Relaxed structures from a DFT study of CCHCHCHCC adsorbed on Ir(111) precovered with 5.8 O per nm²

They can include metastable forms and reference structures, such as a clean host or a free molecule. Learned potentials proposed many of the starting structures, and made any amorphous part.

A slab (C6H3Ir96O6), relaxed in rev-vdW-DF2 with the first 64 atoms held:
111
Lattice="10.9144 0 0 -5.4572 9.4522 0 0 0 30" pbc="T T F"
Ir 1.364 0.788 6
Ir 4.093 0.788 6
Ir 6.822 0.788 6
Ir 9.55 0.788 6
Ir 0 3.151 6
Ir 2.729 3.151 6
Ir 5.457 3.151 6
Ir 8.186 3.151 6
Ir -1.364 5.514 6
Ir 1.364 5.514 6
Ir 4.093 5.514 6
Ir 6.822 5.514 6
Ir -2.729 7.877 6
Ir 0 7.877 6
Ir 2.729 7.877 6
Ir 5.457 7.877 6
Ir 0 0 8.228
Ir 2.729 0 8.228
Ir 5.457 0 8.228
Ir 8.186 0 8.228
Ir -1.364 2.363 8.228
Ir 1.364 2.363 8.228
Ir 4.093 2.363 8.228
Ir 6.822 2.363 8.228
Ir -2.729 4.726 8.228
Ir 0 4.726 8.228
Ir 2.729 4.726 8.228
Ir 5.457 4.726 8.228
Ir -4.093 7.089 8.228
Ir -1.364 7.089 8.228
Ir 1.364 7.089 8.228
Ir 4.093 7.089 8.228
Ir 0 1.575 10.456
Ir 2.729 1.575 10.456
Ir 5.457 1.575 10.456
Ir 8.186 1.575 10.456
Ir -1.364 3.938 10.456
Ir 1.364 3.938 10.456
Ir 4.093 3.938 10.456
Ir 6.822 3.938 10.456
Ir -2.729 6.301 10.456
Ir 0 6.301 10.456
Ir 2.729 6.301 10.456
Ir 5.457 6.301 10.456
Ir -4.093 8.665 10.456
Ir -1.364 8.665 10.456
Ir 1.364 8.665 10.456
Ir 4.093 8.665 10.456
Ir 1.364 0.788 12.684
Ir 4.093 0.788 12.684
Ir 6.822 0.788 12.684
Ir 9.55 0.788 12.684
Ir 0 3.151 12.684
Ir 2.729 3.151 12.684
Ir 5.457 3.151 12.684
Ir 8.186 3.151 12.684
Ir -1.364 5.514 12.684
Ir 1.364 5.514 12.684
Ir 4.093 5.514 12.684
Ir 6.822 5.514 12.684
Ir -2.729 7.877 12.684
Ir 0 7.877 12.684
Ir 2.729 7.877 12.684
Ir 5.457 7.877 12.684
Ir 5.481 0.006 14.909
Ir 8.198 0.011 14.863
Ir -1.346 2.379 14.936
Ir 1.37 2.361 14.899
Ir 4.076 2.362 14.931
Ir 6.816 2.382 14.922
Ir -0.008 4.718 14.904
Ir 2.736 4.732 14.941
Ir 5.463 4.722 14.863
Ir 8.184 4.711 14.933
Ir -1.375 7.091 14.92
Ir 1.381 7.074 14.885
Ir 4.114 7.072 14.892
Ir 6.814 7.089 14.922
Ir -2.733 9.442 14.855
Ir 5.438 9.442 14.903
Ir 8.184 1.527 17.104
Ir 1.384 3.941 17.081
Ir 0.017 6.341 17.107
Ir 4.076 8.617 17.088
Ir -4.115 8.658 17.107
Ir -1.347 8.673 17.083
Ir 1.392 8.659 17.08
Ir 0.004 1.519 17.168
Ir 5.527 1.511 17.173
Ir 2.692 1.586 17.201
Ir 4.044 3.888 17.2
Ir 6.831 3.922 17.187
Ir 2.636 6.288 17.189
Ir -2.686 6.408 17.216
Ir 5.505 6.357 17.184
Ir -1.317 3.842 17.441
O 4.115 0.709 18.443
O 4.077 5.532 18.41
O 1.353 0.694 18.505
C 9.493 2.124 18.509
O 5.462 3.087 18.455
O 6.858 5.529 18.458
C -1.258 5.767 18.491
O 2.709 7.93 18.471
C -1.321 4.703 19.336
C 9.443 1.856 19.901
H 9.395 0.8 20.186
C -1.387 4.217 20.597
C -1.471 2.826 20.875
H -1.378 4.93 21.425
H 9.38 2.514 21.919

A slab (C6H3Ir96O6), relaxed in rev-vdW-DF2 with the first 64 atoms held:
111
Lattice="10.9144 0 0 -5.4572 9.4522 0 0 0 30" pbc="T T F"
Ir 1.364 0.788 6
Ir 4.093 0.788 6
Ir 6.822 0.788 6
Ir 9.55 0.788 6
Ir 0 3.151 6
Ir 2.729 3.151 6
Ir 5.457 3.151 6
Ir 8.186 3.151 6
Ir -1.364 5.514 6
Ir 1.364 5.514 6
Ir 4.093 5.514 6
Ir 6.822 5.514 6
Ir -2.729 7.877 6
Ir 0 7.877 6
Ir 2.729 7.877 6
Ir 5.457 7.877 6
Ir 0 0 8.228
Ir 2.729 0 8.228
Ir 5.457 0 8.228
Ir 8.186 0 8.228
Ir -1.364 2.363 8.228
Ir 1.364 2.363 8.228
Ir 4.093 2.363 8.228
Ir 6.822 2.363 8.228
Ir -2.729 4.726 8.228
Ir 0 4.726 8.228
Ir 2.729 4.726 8.228
Ir 5.457 4.726 8.228
Ir -4.093 7.089 8.228
Ir -1.364 7.089 8.228
Ir 1.364 7.089 8.228
Ir 4.093 7.089 8.228
Ir 0 1.575 10.456
Ir 2.729 1.575 10.456
Ir 5.457 1.575 10.456
Ir 8.186 1.575 10.456
Ir -1.364 3.938 10.456
Ir 1.364 3.938 10.456
Ir 4.093 3.938 10.456
Ir 6.822 3.938 10.456
Ir -2.729 6.301 10.456
Ir 0 6.301 10.456
Ir 2.729 6.301 10.456
Ir 5.457 6.301 10.456
Ir -4.093 8.665 10.456
Ir -1.364 8.665 10.456
Ir 1.364 8.665 10.456
Ir 4.093 8.665 10.456
Ir 1.364 0.788 12.684
Ir 4.093 0.788 12.684
Ir 6.822 0.788 12.684
Ir 9.55 0.788 12.684
Ir 0 3.151 12.684
Ir 2.729 3.151 12.684
Ir 5.457 3.151 12.684
Ir 8.186 3.151 12.684
Ir -1.364 5.514 12.684
Ir 1.364 5.514 12.684
Ir 4.093 5.514 12.684
Ir 6.822 5.514 12.684
Ir -2.729 7.877 12.684
Ir 0 7.877 12.684
Ir 2.729 7.877 12.684
Ir 5.457 7.877 12.684
Ir 5.476 0.006 14.916
Ir 8.193 0.007 14.86
Ir -1.347 2.38 14.933
Ir 1.372 2.376 14.915
Ir 4.074 2.366 14.929
Ir 6.821 2.369 14.89
Ir -0.009 4.717 14.903
Ir 2.741 4.724 14.938
Ir 5.468 4.728 14.862
Ir 8.188 4.717 14.938
Ir -1.344 7.093 14.925
Ir 1.369 7.069 14.902
Ir 4.082 7.072 14.889
Ir 6.805 7.099 14.894
Ir -2.73 9.445 14.86
Ir 5.44 9.447 14.9
Ir 0.003 1.524 17.148
Ir 8.185 1.527 17.105
Ir 1.376 3.902 17.14
Ir 6.811 3.938 17.078
Ir 5.565 6.335 17.138
Ir -2.768 6.375 17.133
Ir -4.118 8.611 17.122
Ir 4.08 8.634 17.078
Ir -1.348 8.676 17.092
Ir 1.381 8.687 17.108
Ir 5.55 1.535 17.182
Ir 2.702 1.596 17.196
Ir 4.106 3.881 17.202
Ir 2.714 6.319 17.231
Ir -0.035 6.351 17.223
Ir -1.385 3.842 17.442
O 4.112 0.73 18.44
O 4.231 5.543 18.406
O 1.357 0.674 18.479
C 9.506 2.122 18.504
O 5.556 3.137 18.474
O 1.337 5.414 18.471
C -1.472 5.759 18.491
O 2.738 7.986 18.476
C -1.449 4.694 19.337
C 9.461 1.844 19.894
H 9.459 0.786 20.174
C -1.49 4.203 20.597
C -1.5 2.809 20.872
H -1.517 4.913 21.427
H 9.372 2.491 21.915

A slab (C6H3Ir96O6), relaxed in rev-vdW-DF2 with the first 64 atoms held:
111
Lattice="10.9144 0 0 -5.4572 9.4522 0 0 0 30" pbc="T T F"
Ir 1.364 0.788 6
Ir 4.093 0.788 6
Ir 6.822 0.788 6
Ir 9.55 0.788 6
Ir 0 3.151 6
Ir 2.729 3.151 6
Ir 5.457 3.151 6
Ir 8.186 3.151 6
Ir -1.364 5.514 6
Ir 1.364 5.514 6
Ir 4.093 5.514 6
Ir 6.822 5.514 6
Ir -2.729 7.877 6
Ir 0 7.877 6
Ir 2.729 7.877 6
Ir 5.457 7.877 6
Ir 0 0 8.228
Ir 2.729 0 8.228
Ir 5.457 0 8.228
Ir 8.186 0 8.228
Ir -1.364 2.363 8.228
Ir 1.364 2.363 8.228
Ir 4.093 2.363 8.228
Ir 6.822 2.363 8.228
Ir -2.729 4.726 8.228
Ir 0 4.726 8.228
Ir 2.729 4.726 8.228
Ir 5.457 4.726 8.228
Ir -4.093 7.089 8.228
Ir -1.364 7.089 8.228
Ir 1.364 7.089 8.228
Ir 4.093 7.089 8.228
Ir 0 1.575 10.456
Ir 2.729 1.575 10.456
Ir 5.457 1.575 10.456
Ir 8.186 1.575 10.456
Ir -1.364 3.938 10.456
Ir 1.364 3.938 10.456
Ir 4.093 3.938 10.456
Ir 6.822 3.938 10.456
Ir -2.729 6.301 10.456
Ir 0 6.301 10.456
Ir 2.729 6.301 10.456
Ir 5.457 6.301 10.456
Ir -4.093 8.665 10.456
Ir -1.364 8.665 10.456
Ir 1.364 8.665 10.456
Ir 4.093 8.665 10.456
Ir 1.364 0.788 12.684
Ir 4.093 0.788 12.684
Ir 6.822 0.788 12.684
Ir 9.55 0.788 12.684
Ir 0 3.151 12.684
Ir 2.729 3.151 12.684
Ir 5.457 3.151 12.684
Ir 8.186 3.151 12.684
Ir -1.364 5.514 12.684
Ir 1.364 5.514 12.684
Ir 4.093 5.514 12.684
Ir 6.822 5.514 12.684
Ir -2.729 7.877 12.684
Ir 0 7.877 12.684
Ir 2.729 7.877 12.684
Ir 5.457 7.877 12.684
Ir -0.002 0.012 14.894
Ir 5.466 0.012 14.893
Ir 1.368 2.334 14.915
Ir 4.074 2.381 14.922
Ir 6.808 2.371 14.927
Ir 9.556 2.35 14.921
Ir 0.005 4.738 14.879
Ir 2.739 4.73 14.882
Ir 5.455 4.738 14.865
Ir 8.166 4.721 14.891
Ir -4.109 7.116 14.922
Ir -1.361 7.082 14.931
Ir 1.381 7.071 14.908
Ir 4.112 7.096 14.886
Ir -2.711 9.439 14.902
Ir 2.721 9.441 14.909
Ir 5.481 1.563 17.147
Ir -1.443 3.924 17.058
Ir 1.448 3.888 17.061
Ir -2.764 6.33 17.076
Ir 2.793 6.337 17.067
Ir 1.36 8.62 17.087
Ir -4.094 8.696 17.127
Ir 2.74 1.592 17.16
Ir 8.088 1.554 17.164
Ir 6.832 3.945 17.18
Ir 4.05 3.967 17.206
Ir 5.458 6.431 17.236
Ir -1.369 8.558 17.18
Ir 4.064 8.693 17.15
Ir 0.014 6.205 17.286
Ir -0.089 1.689 17.535
O 4.123 0.732 18.417
C 0.121 4.475 18.382
C 9.414 0.645 18.527
O 1.433 0.708 18.515
O 5.468 3.145 18.458
O 4.044 5.597 18.488
O 6.894 5.564 18.47
O 0.085 7.848 18.494
C -0.58 3.364 18.919
C 8.536 1.053 19.549
H 7.778 0.328 19.862
C -1.318 3.222 20.128
C 8.735 2.193 20.393
H -1.234 4.044 20.845
H 8.122 2.246 21.294

A slab (C6H3Ir96O6), relaxed in rev-vdW-DF2 with the first 64 atoms held:
111
Lattice="10.9144 0 0 -5.4572 9.4522 0 0 0 30" pbc="T T F"
Ir 1.364 0.788 6
Ir 4.093 0.788 6
Ir 6.822 0.788 6
Ir 9.55 0.788 6
Ir 0 3.151 6
Ir 2.729 3.151 6
Ir 5.457 3.151 6
Ir 8.186 3.151 6
Ir -1.364 5.514 6
Ir 1.364 5.514 6
Ir 4.093 5.514 6
Ir 6.822 5.514 6
Ir -2.729 7.877 6
Ir 0 7.877 6
Ir 2.729 7.877 6
Ir 5.457 7.877 6
Ir 0 0 8.228
Ir 2.729 0 8.228
Ir 5.457 0 8.228
Ir 8.186 0 8.228
Ir -1.364 2.363 8.228
Ir 1.364 2.363 8.228
Ir 4.093 2.363 8.228
Ir 6.822 2.363 8.228
Ir -2.729 4.726 8.228
Ir 0 4.726 8.228
Ir 2.729 4.726 8.228
Ir 5.457 4.726 8.228
Ir -4.093 7.089 8.228
Ir -1.364 7.089 8.228
Ir 1.364 7.089 8.228
Ir 4.093 7.089 8.228
Ir 0 1.575 10.456
Ir 2.729 1.575 10.456
Ir 5.457 1.575 10.456
Ir 8.186 1.575 10.456
Ir -1.364 3.938 10.456
Ir 1.364 3.938 10.456
Ir 4.093 3.938 10.456
Ir 6.822 3.938 10.456
Ir -2.729 6.301 10.456
Ir 0 6.301 10.456
Ir 2.729 6.301 10.456
Ir 5.457 6.301 10.456
Ir -4.093 8.665 10.456
Ir -1.364 8.665 10.456
Ir 1.364 8.665 10.456
Ir 4.093 8.665 10.456
Ir 1.364 0.788 12.684
Ir 4.093 0.788 12.684
Ir 6.822 0.788 12.684
Ir 9.55 0.788 12.684
Ir 0 3.151 12.684
Ir 2.729 3.151 12.684
Ir 5.457 3.151 12.684
Ir 8.186 3.151 12.684
Ir -1.364 5.514 12.684
Ir 1.364 5.514 12.684
Ir 4.093 5.514 12.684
Ir 6.822 5.514 12.684
Ir -2.729 7.877 12.684
Ir 0 7.877 12.684
Ir 2.729 7.877 12.684
Ir 5.457 7.877 12.684
Ir -0.001 0.007 14.871
Ir 8.196 0.004 14.875
Ir 1.375 2.381 14.918
Ir 6.823 2.382 14.921
Ir -2.718 4.725 14.898
Ir -0.009 4.721 14.9
Ir 2.722 4.713 14.867
Ir 5.464 4.714 14.864
Ir 1.387 7.093 14.906
Ir 4.096 7.059 14.918
Ir 6.811 7.095 14.914
Ir -2.726 9.448 14.857
Ir 0.003 9.446 14.861
Ir -1.357 2.378 14.96
Ir 4.098 2.35 14.953
Ir -1.356 7.088 14.953
Ir 4.106 8.621 17.05
Ir 0.005 1.536 17.15
Ir 8.201 1.53 17.145
Ir 4.102 3.922 17.131
Ir 1.383 3.956 17.13
Ir 6.817 3.955 17.125
Ir -4.11 8.679 17.111
Ir -1.358 8.713 17.105
Ir 1.4 8.674 17.112
Ir 2.707 1.66 17.206
Ir 5.505 1.657 17.206
Ir -2.721 6.419 17.222
Ir 0.021 6.42 17.217
Ir 2.721 6.363 17.172
Ir 5.498 6.361 17.171
Ir -1.353 3.865 17.451
O 4.101 0.785 18.431
O 4.104 5.481 18.412
O 1.368 0.73 18.485
O 6.836 0.726 18.482
C 9.552 2.164 18.523
O 1.395 5.493 18.459
O 6.815 5.489 18.459
C -1.347 5.774 18.491
C -1.348 4.721 19.347
C 9.551 1.884 19.916
H 9.543 0.826 20.196
C -1.348 4.242 20.61
C -1.356 2.847 20.892
H -1.342 4.958 21.434
H -1.357 2.532 21.936

A slab (C6H3Ir96O6), relaxed in rev-vdW-DF2 with the first 64 atoms held:
111
Lattice="10.9144 0 0 -5.4572 9.4522 0 0 0 30" pbc="T T F"
Ir 1.364 0.788 6
Ir 4.093 0.788 6
Ir 6.822 0.788 6
Ir 9.55 0.788 6
Ir 0 3.151 6
Ir 2.729 3.151 6
Ir 5.457 3.151 6
Ir 8.186 3.151 6
Ir -1.364 5.514 6
Ir 1.364 5.514 6
Ir 4.093 5.514 6
Ir 6.822 5.514 6
Ir -2.729 7.877 6
Ir 0 7.877 6
Ir 2.729 7.877 6
Ir 5.457 7.877 6
Ir 0 0 8.228
Ir 2.729 0 8.228
Ir 5.457 0 8.228
Ir 8.186 0 8.228
Ir -1.364 2.363 8.228
Ir 1.364 2.363 8.228
Ir 4.093 2.363 8.228
Ir 6.822 2.363 8.228
Ir -2.729 4.726 8.228
Ir 0 4.726 8.228
Ir 2.729 4.726 8.228
Ir 5.457 4.726 8.228
Ir -4.093 7.089 8.228
Ir -1.364 7.089 8.228
Ir 1.364 7.089 8.228
Ir 4.093 7.089 8.228
Ir 0 1.575 10.456
Ir 2.729 1.575 10.456
Ir 5.457 1.575 10.456
Ir 8.186 1.575 10.456
Ir -1.364 3.938 10.456
Ir 1.364 3.938 10.456
Ir 4.093 3.938 10.456
Ir 6.822 3.938 10.456
Ir -2.729 6.301 10.456
Ir 0 6.301 10.456
Ir 2.729 6.301 10.456
Ir 5.457 6.301 10.456
Ir -4.093 8.665 10.456
Ir -1.364 8.665 10.456
Ir 1.364 8.665 10.456
Ir 4.093 8.665 10.456
Ir 1.364 0.788 12.684
Ir 4.093 0.788 12.684
Ir 6.822 0.788 12.684
Ir 9.55 0.788 12.684
Ir 0 3.151 12.684
Ir 2.729 3.151 12.684
Ir 5.457 3.151 12.684
Ir 8.186 3.151 12.684
Ir -1.364 5.514 12.684
Ir 1.364 5.514 12.684
Ir 4.093 5.514 12.684
Ir 6.822 5.514 12.684
Ir -2.729 7.877 12.684
Ir 0 7.877 12.684
Ir 2.729 7.877 12.684
Ir 5.457 7.877 12.684
Ir 8.195 0.009 14.871
Ir 4.095 2.347 14.945
Ir 1.372 2.36 14.894
Ir 6.816 2.385 14.919
Ir -2.718 4.723 14.898
Ir -0.01 4.727 14.903
Ir 2.716 4.74 14.902
Ir 5.464 4.717 14.858
Ir -1.377 7.097 14.932
Ir 1.39 7.095 14.902
Ir 4.117 7.075 14.889
Ir 6.815 7.089 14.924
Ir -2.73 9.442 14.856
Ir 0.019 9.436 14.894
Ir 5.437 9.442 14.903
Ir -1.356 2.375 14.953
Ir 8.201 1.558 17.144
Ir 4.073 3.916 17.107
Ir 6.821 3.946 17.122
Ir 1.382 3.952 17.071
Ir 0.015 6.351 17.12
Ir 4.113 8.602 17.096
Ir -4.116 8.658 17.112
Ir -1.368 8.694 17.105
Ir -0.002 1.529 17.155
Ir 2.699 1.629 17.197
Ir 5.471 1.673 17.184
Ir 2.657 6.267 17.184
Ir 5.512 6.322 17.183
Ir -2.703 6.394 17.247
Ir 1.36 8.627 17.184
Ir -1.321 3.864 17.461
O 4.092 0.776 18.433
O 6.802 0.785 18.448
O 4.075 5.449 18.42
O 1.367 0.725 18.484
C 9.545 2.159 18.533
O 6.828 5.457 18.478
C -1.261 5.784 18.507
O 2.792 7.883 18.468
C -1.295 4.727 19.361
C 9.54 1.881 19.926
H 9.5 0.824 20.206
C -1.302 4.24 20.621
C -1.343 2.845 20.9
H -1.278 4.954 21.449
H -1.355 2.531 21.945

A slab (Ir96O6), relaxed in rev-vdW-DF2 with the first 64 atoms held:
102
Lattice="10.9144 0 0 -5.4572 9.4522 0 0 0 30" pbc="T T F"
Ir 1.364 0.788 6
Ir 4.093 0.788 6
Ir 6.822 0.788 6
Ir 9.55 0.788 6
Ir 0 3.151 6
Ir 2.729 3.151 6
Ir 5.457 3.151 6
Ir 8.186 3.151 6
Ir -1.364 5.514 6
Ir 1.364 5.514 6
Ir 4.093 5.514 6
Ir 6.822 5.514 6
Ir -2.729 7.877 6
Ir 0 7.877 6
Ir 2.729 7.877 6
Ir 5.457 7.877 6
Ir 0 0 8.228
Ir 2.729 0 8.228
Ir 5.457 0 8.228
Ir 8.186 0 8.228
Ir -1.364 2.363 8.228
Ir 1.364 2.363 8.228
Ir 4.093 2.363 8.228
Ir 6.822 2.363 8.228
Ir -2.729 4.726 8.228
Ir 0 4.726 8.228
Ir 2.729 4.726 8.228
Ir 5.457 4.726 8.228
Ir -4.093 7.089 8.228
Ir -1.364 7.089 8.228
Ir 1.364 7.089 8.228
Ir 4.093 7.089 8.228
Ir 0 1.575 10.456
Ir 2.729 1.575 10.456
Ir 5.457 1.575 10.456
Ir 8.186 1.575 10.456
Ir -1.364 3.938 10.456
Ir 1.364 3.938 10.456
Ir 4.093 3.938 10.456
Ir 6.822 3.938 10.456
Ir -2.729 6.301 10.456
Ir 0 6.301 10.456
Ir 2.729 6.301 10.456
Ir 5.457 6.301 10.456
Ir -4.093 8.665 10.456
Ir -1.364 8.665 10.456
Ir 1.364 8.665 10.456
Ir 4.093 8.665 10.456
Ir 1.364 0.788 12.684
Ir 4.093 0.788 12.684
Ir 6.822 0.788 12.684
Ir 9.55 0.788 12.684
Ir 0 3.151 12.684
Ir 2.729 3.151 12.684
Ir 5.457 3.151 12.684
Ir 8.186 3.151 12.684
Ir -1.364 5.514 12.684
Ir 1.364 5.514 12.684
Ir 4.093 5.514 12.684
Ir 6.822 5.514 12.684
Ir -2.729 7.877 12.684
Ir 0 7.877 12.684
Ir 2.729 7.877 12.684
Ir 5.457 7.877 12.684
Ir 9.553 2.349 14.912
Ir 1.382 2.375 14.923
Ir 6.811 2.374 14.924
Ir -2.726 4.728 14.875
Ir 0.003 4.729 14.874
Ir 2.731 4.721 14.874
Ir 5.455 4.721 14.873
Ir -1.359 7.09 14.922
Ir 1.38 7.097 14.926
Ir 4.095 7.07 14.939
Ir 6.814 7.096 14.928
Ir -5.452 9.449 14.872
Ir 2.727 9.449 14.874
Ir -2.723 9.451 14.874
Ir -0.002 9.45 14.874
Ir 4.096 2.354 14.951
Ir -0.032 1.6 17.127
Ir 8.249 1.596 17.124
Ir -1.354 3.902 17.056
Ir 4.103 3.929 17.142
Ir 1.34 3.953 17.126
Ir 6.864 3.952 17.123
Ir -2.661 6.326 17.123
Ir -0.038 6.329 17.127
Ir -1.353 8.595 17.149
Ir -4.107 8.683 17.121
Ir 1.401 8.682 17.122
Ir 4.103 8.678 17.07
Ir 2.708 1.664 17.208
Ir 5.501 1.667 17.206
Ir 2.723 6.372 17.213
Ir 5.489 6.377 17.211
O 4.104 0.713 18.388
O 1.298 0.787 18.443
O 6.908 0.789 18.441
O 1.285 5.51 18.441
O 4.104 5.469 18.435
O 6.921 5.512 18.435
